Relaxed structures from a DFT study of C on As's site at the Ga core of the Lomer edge dislocation in GaAs (F-43m)

They can include metastable forms and reference structures, such as a clean host or a free molecule. Learned potentials proposed many of the starting structures, and made any amorphous part.

The defect in the dipole's cell (As279CGa280, charge +1), relaxed in r2SCAN:
560
Lattice="19.9079 -20.1493 -2.0116 19.9108 20.1493 1.9971 0 0 16.0337" pbc="T T T"
Ga 19.893 -18.012 -0.007
As 21.962 -16.555 -0.006
As 18.038 -16.506 -0.008
Ga 24.44 -12.296 -0.01
Ga 20.438 -12.248 -0.007
Ga 16.543 -12.134 -0.006
Ga 12.633 -11.972 -0.005
As 26.527 -10.914 -0.015
As 22.46 -10.825 -0.008
As 10.618 -10.665 -0.004
As 14.636 -10.666 -0.006
As 18.531 -10.748 -0.006
Ga 8.603 -6.687 -0.003
Ga 12.629 -6.689 -0.005
Ga 16.513 -6.556 -0.006
Ga 20.385 -6.483 -0.008
Ga 24.391 -6.484 -0.01
Ga 28.472 -6.398 -0.012
Ga 32.576 -6.395 -0.012
As 10.617 -5.408 -0.004
As 6.724 -5.203 -0.003
As 14.51 -5.207 -0.005
As 18.372 -5.036 -0.007
As 22.333 -5.035 -0.009
As 26.365 -4.987 -0.011
As 34.682 -4.985 -0.012
As 30.523 -4.868 -0.012
Ga 12.51 -1.403 -0.005
Ga 8.473 -1.246 -0.004
Ga 1.478 -0.769 -0.001
Ga 5.513 -0.753 -0.002
Ga 15.775 -0.808 -0.006
Ga 19.734 -0.745 -0.008
Ga 23.749 -0.703 -0.009
Ga 37.288 -0.708 -0.014
Ga 27.827 -0.626 -0.011
Ga 33.214 -0.627 -0.013
Ga 7.47 1.402 1.69
Ga 10.603 -4.031 1.932
As 19.517 -19.409 2
Ga 18.283 -15.093 1.997
Ga 22.249 -15.143 1.999
As 24.368 -13.781 1.975
As 20.322 -13.67 1.998
As 16.472 -13.51 1.999
Ga 18.536 -9.356 1.998
Ga 22.465 -9.379 1.995
Ga 26.511 -9.421 1.989
Ga 10.618 -9.325 1.999
Ga 14.633 -9.327 2.003
As 8.606 -8.011 2.006
As 12.628 -8.008 2.006
As 16.581 -7.924 1.999
As 20.482 -7.906 1.997
As 24.477 -7.947 1.993
As 28.517 -7.897 1.992
Ga 14.434 -3.864 2.012
Ga 6.798 -3.849 2.01
Ga 18.187 -3.629 2
Ga 22.15 -3.605 1.997
Ga 26.231 -3.532 1.994
Ga 34.811 -3.531 1.993
Ga 30.52 -3.375 1.993
As 8.791 -2.486 2.019
As 5.073 -2.206 1.982
As 16.139 -2.201 2.006
As 20.071 -2.149 1.999
As 24.073 -2.123 1.996
As 36.966 -2.125 1.991
As 28.228 -2.029 1.994
As 32.813 -2.03 1.992
Ga 13.076 2.04 2.037
Ga 3.927 2.09 2.001
Ga 17.226 2.119 2.005
Ga 21.221 2.149 1.997
Ga 25.143 2.206 1.996
Ga 35.897 2.204 1.99
Ga 28.793 2.683 1.994
Ga 32.252 2.683 1.992
As 10.75 3.061 1.97
As 6.126 3.414 1.956
As 15.076 3.492 1.999
As 19.142 3.595 1.998
As 23.09 3.643 1.996
As 26.776 3.939 1.994
As 34.269 3.94 1.992
As 30.523 4.283 1.993
Ga 8.613 7.666 1.979
Ga 12.672 7.726 2.003
Ga 16.731 7.875 2.001
Ga 20.717 7.908 1.997
Ga 24.604 8.014 1.995
Ga 28.514 8.176 1.994
As 10.625 9.214 1.997
As 14.654 9.277 2.003
As 18.704 9.345 2
As 22.622 9.407 1.996
As 26.51 9.48 1.995
Ga 24.635 13.596 1.995
Ga 16.755 13.676 2
Ga 20.757 13.668 1.997
As 18.809 15.118 1.998
As 22.766 15.106 1.996
As 12.432 -2.524 2.082
Ga 10.708 4.591 3.928
Ga 19.928 -18.006 4.001
As 22.026 -16.569 3.999
As 18.059 -16.507 4.002
Ga 24.447 -12.315 3.986
Ga 20.439 -12.248 4.001
Ga 16.545 -12.134 4.004
Ga 12.632 -11.971 4.004
As 26.525 -10.917 3.991
As 22.467 -10.834 3.994
As 10.618 -10.661 4.005
As 14.638 -10.668 4.007
As 18.532 -10.747 4.003
Ga 8.635 -6.656 3.999
Ga 12.586 -6.643 3.994
Ga 16.511 -6.558 4.004
Ga 20.385 -6.484 4.003
Ga 24.391 -6.487 3.999
Ga 28.471 -6.4 3.997
Ga 32.574 -6.396 3.997
As 10.603 -5.311 3.982
As 6.725 -5.209 4.009
As 14.51 -5.215 4.015
As 18.371 -5.038 4.005
As 22.334 -5.037 4.001
As 26.365 -4.989 3.998
As 34.681 -4.985 3.997
As 30.522 -4.869 3.997
Ga 9.379 -1.18 4.026
Ga 11.823 -1.13 4.046
Ga 5.471 -0.878 4.028
Ga 1.496 -0.75 4.011
Ga 15.702 -0.799 4.011
Ga 19.715 -0.741 4.003
Ga 23.743 -0.702 4
Ga 37.294 -0.706 3.996
Ga 27.825 -0.625 3.998
Ga 33.216 -0.626 3.997
As 7.628 0.475 3.961
As 13.526 0.569 3.987
As 3.626 0.677 4.009
As 17.585 0.704 4.002
As 21.607 0.747 4.001
As 25.633 0.817 4.001
As 35.408 0.818 3.995
As 29.28 1.345 3.998
As 31.765 1.346 3.997
Ga 6.439 4.855 3.995
Ga 14.868 4.928 4.003
Ga 18.908 5.017 4.002
Ga 22.865 5.059 4.001
Ga 26.687 5.311 3.999
Ga 34.37 5.311 3.996
Ga 30.529 5.581 3.997
As 8.621 6.154 3.98
As 12.691 6.224 4.006
As 16.826 6.425 4.007
As 20.833 6.487 4.002
As 24.676 6.64 4
As 28.522 6.845 3.999
As 32.536 6.845 3.997
Ga 10.62 10.721 3.999
Ga 14.65 10.755 4.008
Ga 18.69 10.785 4.005
Ga 22.614 10.798 4
Ga 26.513 10.82 4.002
As 16.68 12.221 4.006
As 24.568 12.228 3.998
As 12.628 12.258 4.004
As 20.67 12.252 4.003
Ga 18.984 16.544 4.003
Ga 22.948 16.518 3.995
As 21.058 17.991 4.006
As 19.535 -19.406 6.005
Ga 18.283 -15.091 6.006
Ga 22.25 -15.147 6.004
As 24.346 -13.756 6.003
As 20.324 -13.673 6.004
As 16.471 -13.509 6.009
Ga 18.533 -9.353 6.007
Ga 22.471 -9.39 6.004
Ga 26.511 -9.428 6.002
Ga 10.619 -9.316 6.007
Ga 14.621 -9.311 6.003
As 8.614 -7.994 6.005
As 12.618 -7.985 6.002
As 24.478 -7.951 6.003
As 16.579 -7.92 6.01
As 20.486 -7.912 6.005
As 28.514 -7.9 6.002
Ga 10.613 -3.997 6.006
Ga 6.835 -3.845 6.013
Ga 14.394 -3.83 6.007
Ga 18.178 -3.621 6.006
Ga 22.147 -3.603 6.004
Ga 26.229 -3.532 6.002
Ga 34.812 -3.53 6.001
Ga 30.52 -3.374 6.001
As 8.783 -2.487 6.01
As 12.437 -2.482 6.001
As 5.081 -2.233 6.035
As 16.13 -2.201 6.006
As 20.067 -2.148 6.006
As 24.071 -2.122 6.004
As 36.97 -2.123 6
As 28.227 -2.029 6.002
As 32.815 -2.029 6.001
Ga 8.177 1.933 5.974
Ga 13.065 1.921 6.008
Ga 4.023 2.084 6.008
Ga 17.196 2.108 6.006
Ga 21.205 2.149 6.005
Ga 25.137 2.207 6.004
Ga 35.911 2.206 5.999
Ga 28.793 2.684 6.002
Ga 32.257 2.684 6.001
As 10.632 3.102 5.981
As 6.219 3.449 6.01
As 15.011 3.476 6.005
As 19.115 3.591 6.006
As 23.079 3.643 6.005
As 26.773 3.939 6.003
As 34.277 3.939 6.001
As 30.525 4.282 6.002
Ga 8.613 7.673 5.989
Ga 12.653 7.71 6.008
Ga 16.723 7.872 6.01
Ga 20.713 7.908 6.006
Ga 24.602 8.015 6.005
Ga 28.516 8.178 6.003
As 10.622 9.215 6.004
As 14.641 9.266 6.012
As 18.698 9.342 6.008
As 22.62 9.407 6.004
As 26.509 9.48 6.006
Ga 24.636 13.597 6
Ga 16.757 13.678 6.009
Ga 20.763 13.674 6.005
As 18.811 15.119 6.008
As 22.774 15.114 6.004
Ga 19.929 -18.007 8.009
As 22.025 -16.569 8.009
As 18.06 -16.509 8.009
Ga 24.446 -12.315 8.02
Ga 20.438 -12.248 8.008
Ga 16.538 -12.126 8.01
Ga 12.63 -11.966 8.011
As 26.524 -10.918 8.013
As 22.466 -10.834 8.013
As 10.618 -10.656 8.012
As 14.63 -10.655 8.011
As 18.53 -10.748 8.009
Ga 8.638 -6.657 8.013
Ga 12.598 -6.649 8.011
Ga 16.499 -6.543 8.01
Ga 20.381 -6.482 8.006
Ga 24.39 -6.487 8.007
Ga 28.471 -6.4 8.006
Ga 32.574 -6.396 8.004
As 10.615 -5.333 8.012
As 6.73 -5.211 8.013
As 14.502 -5.196 8.011
As 18.369 -5.035 8.008
As 22.332 -5.037 8.007
As 26.364 -4.989 8.006
As 34.681 -4.985 8.004
As 30.521 -4.869 8.005
Ga 9.406 -1.208 8.012
Ga 11.842 -1.208 8.013
Ga 5.539 -0.812 8.015
Ga 15.698 -0.807 8.01
Ga 1.515 -0.749 8.016
Ga 19.709 -0.741 8.009
Ga 23.74 -0.702 8.008
Ga 37.303 -0.703 8.003
Ga 27.824 -0.625 8.006
Ga 33.22 -0.626 8.004
As 7.745 0.54 8.014
As 13.503 0.541 8.011
As 3.654 0.688 8.016
As 17.576 0.703 8.009
As 21.602 0.747 8.008
As 25.631 0.818 8.008
As 35.416 0.818 8.003
As 29.282 1.345 8.006
As 31.767 1.346 8.005
Ga 10.622 4.605 8.013
Ga 6.408 4.901 8.014
Ga 14.843 4.914 8.011
Ga 18.897 5.016 8.01
Ga 22.86 5.059 8.009
Ga 26.685 5.312 8.007
Ga 34.369 5.312 8.005
Ga 30.528 5.582 8.006
As 8.589 6.186 8.013
As 12.658 6.2 8.012
As 16.807 6.416 8.011
As 20.825 6.485 8.009
As 24.673 6.64 8.009
As 28.521 6.846 8.007
As 32.534 6.846 8.006
Ga 10.616 10.718 8.013
Ga 14.648 10.753 8.012
Ga 18.69 10.786 8.009
Ga 22.617 10.8 8.007
Ga 26.522 10.832 8.004
As 16.679 12.22 8.011
As 24.57 12.231 8.006
As 12.626 12.256 8.012
As 20.671 12.252 8.007
Ga 18.989 16.549 8.011
Ga 22.947 16.511 8.017
As 21.067 17.995 8.011
As 19.517 -19.41 10.01
Ga 18.282 -15.092 10.011
Ga 22.248 -15.143 10.01
As 24.368 -13.781 10.031
As 20.322 -13.669 10.011
As 16.471 -13.509 10.011
Ga 18.532 -9.353 10.012
Ga 22.463 -9.378 10.011
Ga 26.51 -9.421 10.015
Ga 10.618 -9.316 10.018
Ga 14.62 -9.311 10.018
As 8.613 -7.994 10.02
As 12.617 -7.985 10.021
As 16.578 -7.92 10.011
As 20.48 -7.905 10.011
As 24.475 -7.947 10.012
As 28.516 -7.897 10.011
Ga 10.613 -3.997 10.019
Ga 6.835 -3.845 10.014
Ga 14.394 -3.831 10.016
Ga 18.178 -3.622 10.012
Ga 22.146 -3.603 10.011
Ga 26.229 -3.531 10.01
Ga 34.813 -3.53 10.007
Ga 30.52 -3.375 10.009
As 8.783 -2.487 10.015
As 12.437 -2.483 10.024
As 5.081 -2.234 9.994
As 16.131 -2.201 10.013
As 20.067 -2.148 10.012
As 24.071 -2.123 10.011
As 36.97 -2.124 10.005
As 28.227 -2.029 10.01
As 32.815 -2.029 10.008
Ga 13.065 1.92 10.014
Ga 4.023 2.084 10.024
Ga 17.196 2.108 10.012
Ga 21.205 2.149 10.012
Ga 25.137 2.207 10.012
Ga 35.911 2.206 10.007
Ga 28.793 2.683 10.01
Ga 32.257 2.683 10.009
As 10.632 3.102 10.044
As 6.219 3.449 10.018
As 15.01 3.475 10.017
As 19.115 3.591 10.013
As 23.079 3.642 10.013
As 26.773 3.938 10.01
As 34.277 3.939 10.008
As 30.525 4.281 10.009
Ga 8.613 7.673 10.037
Ga 12.653 7.71 10.016
Ga 16.724 7.873 10.011
Ga 20.715 7.91 10.012
Ga 24.607 8.021 10.011
Ga 28.516 8.183 10.01
As 10.621 9.215 10.021
As 14.641 9.265 10.011
As 18.7 9.343 10.012
As 22.621 9.409 10.011
As 26.513 9.489 10.01
Ga 24.643 13.598 10.011
Ga 16.757 13.678 10.014
Ga 20.758 13.666 10.013
As 18.811 15.119 10.013
As 22.767 15.099 10.012
Ga 8.177 1.933 10.054
Ga 19.892 -18.012 12.016
As 21.962 -16.555 12.014
As 18.037 -16.505 12.016
Ga 24.44 -12.296 12.016
Ga 20.437 -12.246 12.015
Ga 16.543 -12.134 12.016
Ga 12.631 -11.97 12.019
As 26.527 -10.914 12.019
As 22.459 -10.824 12.014
As 10.618 -10.661 12.019
As 14.637 -10.668 12.015
As 18.529 -10.746 12.017
Ga 8.635 -6.656 12.028
Ga 12.586 -6.643 12.029
Ga 16.511 -6.558 12.017
Ga 20.383 -6.482 12.016
Ga 24.39 -6.484 12.015
Ga 28.472 -6.398 12.015
Ga 32.577 -6.394 12.012
As 10.602 -5.312 12.043
As 6.726 -5.209 12.018
As 14.509 -5.215 12.008
As 18.37 -5.037 12.015
As 22.332 -5.035 12.015
As 26.365 -4.987 12.014
As 34.683 -4.985 12.011
As 30.523 -4.868 12.013
Ga 9.38 -1.18 11.999
Ga 11.823 -1.13 11.979
Ga 5.471 -0.878 12.002
Ga 1.496 -0.751 12.02
Ga 15.703 -0.8 12.009
Ga 19.714 -0.741 12.015
Ga 23.743 -0.703 12.015
Ga 37.294 -0.706 12.01
Ga 27.825 -0.626 12.014
Ga 33.216 -0.626 12.012
As 13.526 0.569 12.035
As 3.625 0.676 12.022
As 17.585 0.704 12.016
As 21.606 0.746 12.015
As 25.633 0.817 12.016
As 35.408 0.817 12.009
As 29.28 1.345 12.014
As 31.765 1.346 12.013
Ga 6.439 4.855 12.033
Ga 14.868 4.928 12.019
Ga 18.909 5.017 12.016
Ga 22.866 5.06 12.015
Ga 26.687 5.312 12.014
Ga 34.369 5.312 12.012
Ga 30.528 5.582 12.013
As 8.621 6.154 12.046
As 12.692 6.224 12.018
As 16.826 6.425 12.014
As 20.834 6.488 12.016
As 24.677 6.641 12.013
As 28.522 6.847 12.013
As 32.535 6.847 12.011
Ga 10.619 10.72 12.026
Ga 14.65 10.755 12.015
Ga 18.69 10.784 12.017
Ga 22.617 10.8 12.016
Ga 26.522 10.832 12.017
As 16.68 12.221 12.016
As 24.571 12.231 12.016
As 12.628 12.258 12.02
As 20.671 12.251 12.018
Ga 18.989 16.548 12.017
Ga 22.947 16.511 12.009
As 21.066 17.995 12.015
As 7.628 0.475 12.067
Ga 10.709 4.591 12.097
As 12.432 -2.524 13.943
As 19.509 -19.413 14.021
Ga 18.277 -15.092 14.021
Ga 22.238 -15.141 14.021
As 20.315 -13.666 14.021
As 24.341 -13.749 14.019
As 16.468 -13.508 14.022
Ga 18.536 -9.356 14.023
Ga 22.466 -9.379 14.02
Ga 26.51 -9.418 14.019
Ga 10.618 -9.325 14.027
Ga 14.633 -9.327 14.019
As 8.606 -8.011 14.021
As 12.628 -8.008 14.017
As 16.581 -7.924 14.023
As 20.482 -7.906 14.021
As 24.475 -7.945 14.019
As 28.518 -7.896 14.018
Ga 14.434 -3.865 14.011
Ga 6.798 -3.849 14.017
Ga 18.186 -3.628 14.019
Ga 22.149 -3.604 14.019
Ga 26.23 -3.531 14.018
Ga 34.812 -3.531 14.016
Ga 30.521 -3.375 14.017
As 8.791 -2.485 14.006
As 5.072 -2.206 14.047
As 16.138 -2.201 14.014
As 20.071 -2.149 14.019
As 24.073 -2.122 14.019
As 36.967 -2.125 14.014
As 28.228 -2.029 14.018
As 32.813 -2.03 14.016
Ga 13.076 2.04 13.984
Ga 3.927 2.09 14.03
Ga 17.226 2.119 14.014
Ga 21.221 2.149 14.019
Ga 25.143 2.206 14.02
Ga 35.897 2.205 14.014
Ga 28.793 2.683 14.018
Ga 32.252 2.683 14.017
As 15.077 3.492 14.023
As 19.142 3.595 14.021
As 23.09 3.644 14.02
As 26.776 3.939 14.018
As 34.268 3.94 14.016
As 30.523 4.283 14.017
Ga 8.613 7.666 14.047
Ga 12.672 7.726 14.021
Ga 16.731 7.874 14.02
Ga 20.717 7.909 14.021
Ga 24.605 8.015 14.018
Ga 28.516 8.178 14.018
As 10.625 9.214 14.028
As 14.654 9.277 14.019
As 18.704 9.344 14.021
As 22.623 9.408 14.02
As 26.511 9.48 14.016
Ga 24.636 13.596 14.022
Ga 16.756 13.676 14.022
Ga 20.763 13.673 14.022
As 18.811 15.118 14.02
As 22.773 15.113 14.021
Ga 10.603 -4.031 14.093
As 10.75 3.061 14.055
As 6.126 3.414 14.072
Ga 7.47 1.402 14.337
C 7.34 0.343 16.031
As 3.584 0.683 16.032
As 13.599 0.674 16.028
As 17.622 0.72 16.026
As 21.618 0.748 16.025
As 25.638 0.817 16.025
As 35.404 0.816 16.019
As 29.28 1.346 16.023
As 31.764 1.346 16.021
Ga 10.809 4.576 16.029
Ga 6.4 4.902 16.031
Ga 14.888 4.935 16.028
Ga 18.919 5.017 16.026
Ga 22.87 5.058 16.025
Ga 26.689 5.311 16.023
Ga 34.367 5.311 16.021
Ga 30.528 5.581 16.022
As 8.637 6.13 16.03
As 12.726 6.253 16.029
As 16.841 6.431 16.027
As 20.841 6.488 16.026
As 24.679 6.641 16.023
As 28.522 6.846 16.022
As 32.534 6.846 16.021
Ga 10.623 10.722 16.029
Ga 14.651 10.756 16.028
Ga 18.69 10.784 16.027
Ga 22.614 10.798 16.025
Ga 26.513 10.82 16.021
As 16.681 12.221 16.027
As 24.568 12.228 16.025
As 12.63 12.26 16.029
As 20.67 12.252 16.025
Ga 18.983 16.543 16.025
Ga 22.948 16.517 16.03
As 21.058 17.99 16.02
